Relaxed structures: amorphous Ta57Ti23Zr20 oxide

A learned potential made each cell by melting and quenching, and DFT then relaxed it at 0 K.

A cell of the glass, with its volume free (O71Ta18Ti7Zr6), relaxed in r2SCAN+rVV10:
102
Lattice="10.8112 0 0 0 10.8112 0 0 0 10.8112" pbc="T T T"
O 3.7 6.401 0.361
Ta 0.665 4.098 0.687
O 10.28 7.862 0.689
O 1.069 2.177 0.782
O 7.176 3.804 0.841
O 6.344 10.751 0.946
Ta 3.276 2.151 1.022
O 2.528 8.706 1.021
O 0.543 10.124 1.068
O 1.237 5.906 1.29
O 9.326 1.227 1.371
O 9.693 4.593 1.443
Ta 6.98 1.913 1.527
O 5.14 2.211 1.523
O 5.246 8.486 1.506
O 2.569 3.889 1.58
O 7.913 8.424 1.562
Ti 3.016 5.793 1.844
O 3.068 0.779 2.264
Ti 6.613 9.456 2.326
Zr 1.936 9.98 2.611
O 4.644 5.213 2.709
Zr 9.568 7.956 2.743
O 7.292 0.472 3.012
O 8.23 2.704 3.031
Ta 9.252 0.831 3.231
O 2.946 7.17 3.23
O 0.565 0.596 3.307
Ta 9.279 4.369 3.426
O 7.463 5.157 3.371
O 0.7 8.411 3.439
O 9.285 9.807 3.387
O 10.801 3.171 3.453
O 10.337 6.147 3.526
O 5.647 2.955 3.973
O 5.872 8.938 4.041
Ta 5.761 4.889 4.108
O 8.233 7.601 4.247
O 3.15 9.599 4.364
O 1.739 5.059 4.503
Ta 1.172 6.843 4.53
Ti 4.158 7.92 4.466
Ta 0.924 1.943 4.711
O 2.627 2.639 4.687
O 5.528 6.656 4.978
O 9.71 1.358 5.055
O 9.243 4.557 5.337
Ta 7.069 8.122 5.526
O 2.858 7.13 5.631
O 7.122 1.497 5.699
O 4.325 4.271 5.653
Ta 5.533 2.421 5.794
O 1.499 0.447 5.861
O 4.478 0.86 5.861
O 6.731 4.155 6.027
Ta 2.506 4.137 6.107
O 0.105 7.223 6.067
O 7.753 9.693 6.053
Ti 3.441 10.192 6.142
O 0.65 3.191 6.225
O 4.573 8.75 6.399
Ta 8.636 0.963 6.723
O 7.696 6.636 6.776
Ta 8.231 4.835 6.941
O 1.968 9 7.124
O 10.036 10.464 7.095
O 1.746 5.541 7.284
O 9.121 2.658 7.411
O 2.662 2.998 7.717
Zr 3.203 7.27 7.724
Ta 0.985 10.562 7.652
O 5.306 2.755 7.774
Ti 0.113 6.764 7.843
O 2.943 0.303 7.853
O 9.98 5.184 7.973
O 4.438 5.737 8.016
O 7.643 0.383 8.175
Zr 0.34 3.393 8.302
O 0.479 1.401 8.757
Ta 3.933 1.658 8.766
O 7.485 4.383 8.773
O 9.773 7.84 8.781
Zr 5.429 4.504 9.14
O 5.284 0.395 9.17
O 1.533 7.274 9.154
O 4.106 8.328 9.231
O 0.843 9.845 9.484
O 1.332 4.402 9.796
O 6.828 8.652 9.922
Ta 7.027 10.707 9.868
O 4.208 3.176 10.113
O 9.933 3.334 10.144
O 2.956 1.055 10.33
O 6.023 6.045 10.304
Ti 8.688 8.048 10.284
O 8.942 10.125 10.256
O 7.45 1.677 10.474
O 8.527 6.27 10.503
Ti 8.427 4.442 10.571
Ta 5.131 7.638 10.622
Zr 10.573 0.693 10.673
Ta 1.108 8.403 10.712

A cell of the glass, with its volume free (O68Ta16Ti7Zr7), relaxed in r2SCAN+rVV10:
98
Lattice="10.7669 0 0 0 10.7669 0 0 0 10.7669" pbc="T T T"
O 7.259 1.516 0.109
Ti 10.441 2.89 0.119
Zr 2.433 9.247 0.265
O 6.305 9.699 0.259
O 3.614 2.607 0.442
O 3.958 10.752 0.576
O 2.012 7.153 0.654
O 0.317 9.078 0.829
O 1.208 3.204 1.059
Ti 7.911 8.97 1.054
O 4.705 6.801 1.191
O 8.78 7.332 1.356
Ta 0.13 7.21 1.47
O 8.83 10.393 1.514
O 9.462 2.583 1.621
Ta 5.117 9.991 1.923
Ta 7.807 1.777 1.954
O 3.47 8.868 1.997
Ta 2.8 3.17 2.108
O 3.098 5.057 2.132
O 5.848 0.928 2.336
O 7.037 3.356 2.466
O 10.365 5.625 2.632
O 6.646 8.886 2.565
Ta 3.196 6.928 2.662
O 6.569 5.885 2.79
O 2.9 1.349 2.931
O 1.379 7.575 2.874
O 4.551 3.216 3.313
O 0.333 0.597 3.359
Zr 8.399 6.486 3.364
O 9.714 8.386 3.418
Ti 9.626 10.394 3.442
O 8.28 0.884 3.562
O 1.554 3.345 3.748
Ta 6.025 4.414 3.844
O 4.55 7.504 3.891
O 4.709 10.092 3.874
Zr 5.078 1.382 4.341
Ta 0.376 4.861 4.366
O 2.385 6.018 4.376
Ta 1.737 1.347 4.553
O 9.839 3.666 4.713
Ta 5.903 8.692 4.7
O 7.688 4.933 4.788
O 7.579 7.76 4.754
O 6.463 2.76 5.033
O 9.896 6.322 5
O 4.88 5.204 5.24
O 9.441 10.015 5.264
O 3.479 1.549 5.43
Ti 9.682 8.121 5.46
O 6.567 10.429 5.485
O 1.517 10.499 5.494
Ta 8.201 3.441 6.034
O 0.889 2.184 6.138
O 1.313 4.781 6.115
Ta 3.24 5.591 6.076
O 8.7 1.676 6.184
O 0.541 8.167 6.221
O 5.318 8.17 6.381
Zr 8.138 10.647 6.805
Ti 1.176 9.625 7.026
O 8.595 8.437 7.089
O 3.31 4.075 7.237
O 9.482 4.302 7.231
O 3.015 9.468 7.307
O 3.282 6.893 7.437
Ta 1.589 3.253 7.484
O 7.053 3.652 7.557
O 10.387 10.406 7.834
O 0.449 6.232 8.007
Ta 4.54 8.751 8.063
O 6.548 9.573 8.183
O 2.542 1.863 8.35
O 7.619 1.042 8.472
Ti 7.706 8.007 8.607
Ta 9.863 5.234 8.831
O 8.342 6.337 8.886
O 5.882 7.292 8.963
O 4.523 10.513 8.967
O 0.613 3.738 9.061
O 1.179 8.724 9.161
Zr 1.838 6.75 9.312
O 5.32 1.926 9.382
Ti 6.354 0.285 9.527
Zr 7.037 3.173 9.457
O 3.653 8.079 9.737
O 3.317 5.385 9.751
Zr 10.48 10.172 9.832
Ta 3.491 1.289 9.874
O 8.618 9.015 9.909
O 8.962 3.856 10.022
O 1.794 0.233 10.201
O 10.189 1.307 10.17
O 6.056 4.691 10.312
Ta 4.905 6.16 10.259
O 0.002 6.147 10.53

A cell of the glass, with its volume free (O71Ta18Ti7Zr6), relaxed in r2SCAN+rVV10:
102
Lattice="10.9914 0 0 0 10.9914 0 0 0 10.9914" pbc="T T T"
Ta 7.114 2.448 0.198
Zr 10.833 0.75 0.28
O 6.367 0.777 0.411
O 8.592 4.167 0.442
O 5.173 6.858 0.44
O 3.692 1.574 0.586
O 5.563 3.5 0.599
O 8.887 1.474 0.663
O 2.521 4.164 0.687
O 9.245 6.894 0.695
O 10.439 9.782 0.705
O 4.493 9.967 0.677
O 7.694 9.301 0.765
O 1.309 7.798 1.493
O 0.065 2.469 1.587
Ta 3.952 3.096 1.573
Ta 6.217 10.147 1.573
O 1.473 0.1 1.707
Zr 2.045 5.991 2.023
Ta 9.003 5.613 2.132
O 7.326 2.57 2.222
O 0.081 5.412 2.234
O 7.121 5.91 2.204
Ti 0.758 9.264 2.239
Ta 5.348 6.567 2.297
O 4.189 5.044 2.38
Ta 9.259 2.169 2.504
O 5.637 8.545 2.681
O 3.528 7.423 2.766
O 10.234 0.527 2.903
O 6.721 0.19 3.019
O 2.584 2.508 3.029
Ta 1.007 1.452 3.139
O 9.222 4.005 3.103
O 10.333 8.66 3.143
O 4.875 2.237 3.16
O 4.062 10.717 3.349
O 9.281 6.392 3.839
O 1.925 9.267 3.779
Ti 6.637 1.944 3.922
Ta 3.858 8.914 3.927
O 1.892 5.745 4.004
O 10.965 2.75 4.225
O 8.482 1.801 4.323
Zr 0.003 5.006 4.369
O 5.648 6.496 4.427
O 7.949 8.681 4.368
Ta 3.785 1.232 4.599
O 6.438 3.767 4.635
O 1.774 0.651 4.677
Ta 9.787 8.203 4.891
O 5.396 9.085 5.252
O 5.582 1.386 5.419
O 0.144 6.899 5.493
Ta 6.762 7.754 5.463
Ti 9.543 2.694 5.73
Ti 5.638 4.895 5.689
O 3.095 8.24 5.652
O 10.638 9.671 5.657
O 9.673 4.412 5.834
O 3.151 2.52 5.901
Zr 1.617 9.922 6.046
O 3.666 10.727 5.985
O 1.476 4.548 6.219
O 3.85 5.51 6.331
Zr 1.984 6.638 6.344
O 6.9 5.885 6.511
O 8.642 7.569 6.469
O 7.977 2.361 6.78
O 10.718 1.986 6.866
O 5.177 3.479 7.104
Ta 3.001 3.906 7.13
O 6.383 8.269 7.316
Zr 4.853 9.675 7.379
Ta 6.377 1.989 7.486
O 1.486 8.434 7.528
O 6.204 0.13 7.639
O 1.58 0.217 7.556
Ta 7.824 6.829 8.13
O 1.762 6.07 8.321
Ta 0.552 1.464 8.477
O 1.915 3.208 8.616
O 4.088 7.984 8.639
O 8.993 5.49 8.68
O 3.853 4.797 9.036
O 4.024 10.836 8.97
O 6.301 6.189 9.089
O 8.257 8.296 9.246
O 10.341 0.292 9.324
O 6.876 2.495 9.276
Ti 1.549 7.861 9.306
O 10.349 2.821 9.55
Ta 4.515 6.5 9.66
O 10.827 7.95 9.764
Ti 2.007 4.776 9.914
Ti 9.76 4.406 9.995
O 1.595 1.11 10.217
O 2.095 9.347 10.276
O 0.323 5.179 10.443
O 2.664 6.521 10.592
Ta 3.189 10.865 10.585
Ta 9.295 8.51 10.824

A cell of the glass, with its volume free (O71Ta18Ti7Zr6), relaxed in r2SCAN+rVV10:
102
Lattice="11.1031 0 0 0 11.1031 0 0 0 11.1031" pbc="T T T"
O 7.354 0.553 0.015
O 10.525 6.286 0.025
O 9.507 2.384 0.281
Ta 8.578 6.627 0.431
Ta 7.474 2.322 0.533
O 5.886 3.584 0.568
O 0.262 0.599 0.702
O 3.075 3.799 0.785
O 8.927 4.653 0.776
O 1.941 6.903 0.755
Ta 5.805 10.552 0.979
Ta 0.326 8.013 1.432
O 9.585 8.127 1.406
O 0.238 4.164 1.508
Ti 4.295 2.506 1.563
O 4.135 9.885 1.617
O 5.916 1.42 1.768
O 3.121 1.174 1.856
O 7.518 6.627 1.945
Zr 2.05 5.184 2.057
O 1.067 9.572 2.148
O 7.904 2.929 2.437
Ti 9.681 3.75 2.415
Ta 10.987 0.529 2.53
O 6.749 9.954 2.45
O 0.609 6.668 2.818
Ta 2.892 10.599 2.878
O 9.435 10.698 2.926
O 10.42 2.226 3.077
O 3.465 6.002 3.139
O 4.715 3.123 3.196
O 1.318 0.421 3.683
O 9.625 5 3.697
Ti 7.258 6.907 3.737
Ta 6.474 2.713 3.814
Ti 7.897 10.357 3.853
O 1.402 4.502 4.036
O 6.854 4.761 4.041
O 5.596 7.501 3.97
O 8.246 8.402 4.001
O 3.116 8.808 4.069
O 3.971 0.142 4.199
O 7.143 0.971 4.157
Ti 11.065 5.817 4.469
Ta 3.861 7.109 4.62
O 10.486 7.412 5.049
O 3.597 3.226 5.526
O 7.761 6.561 5.559
O 8.568 10.13 5.597
O 6.495 3.024 5.699
O 5.915 10.171 5.706
O 2.64 6.05 5.802
Zr 3.911 10.018 5.829
Ta 2.112 4.048 5.894
Ti 9.165 8.294 5.913
Ta 6.797 4.958 6.003
O 5.107 5.805 6.005
O 0.072 5.079 6.236
O 1.884 10.5 6.232
O 3.975 8.086 6.42
O 1.182 2.393 6.541
O 8.433 1.461 6.637
O 8.611 4.327 6.818
Zr 7.2 10.938 6.934
O 10.393 9.155 7.011
O 3.854 0.447 7.256
Ta 1.835 0.846 7.359
O 8.991 7.117 7.52
Ti 9.996 5.631 7.562
Zr 3.897 6.354 7.679
O 2.649 4.528 7.818
Ta 8.046 2.753 7.882
O 6.419 4.429 7.98
O 7.995 9.377 8.023
O 6.433 1.525 8.086
O 5.678 7.279 8.417
O 0.097 6.879 8.522
O 5.703 10.241 8.548
O 0.627 0.275 8.681
O 9.5 2.011 8.832
Zr 9.953 8.736 8.843
Ta 4.742 1.016 8.934
O 2.784 7.546 8.891
O 2.793 1.644 8.965
O 9.744 4.678 9.124
Ta 6.613 8.642 9.192
O 4.729 2.872 9.536
Zr 2.719 3.589 9.676
O 4.209 5.319 9.654
O 7.439 3.102 9.85
Ta 5.932 4.535 9.881
Ta 1.376 6.993 9.924
O 9.643 10.486 9.919
O 8.362 7.927 10.042
Ta 10.556 0.974 10.052
O 0.683 2.739 10.092
O 1.294 5.054 10.161
O 7.028 5.893 10.527
O 0.469 8.584 10.536
O 4.661 0.4 10.667
Ta 10.627 4.188 10.74
O 6.093 9.042 10.958
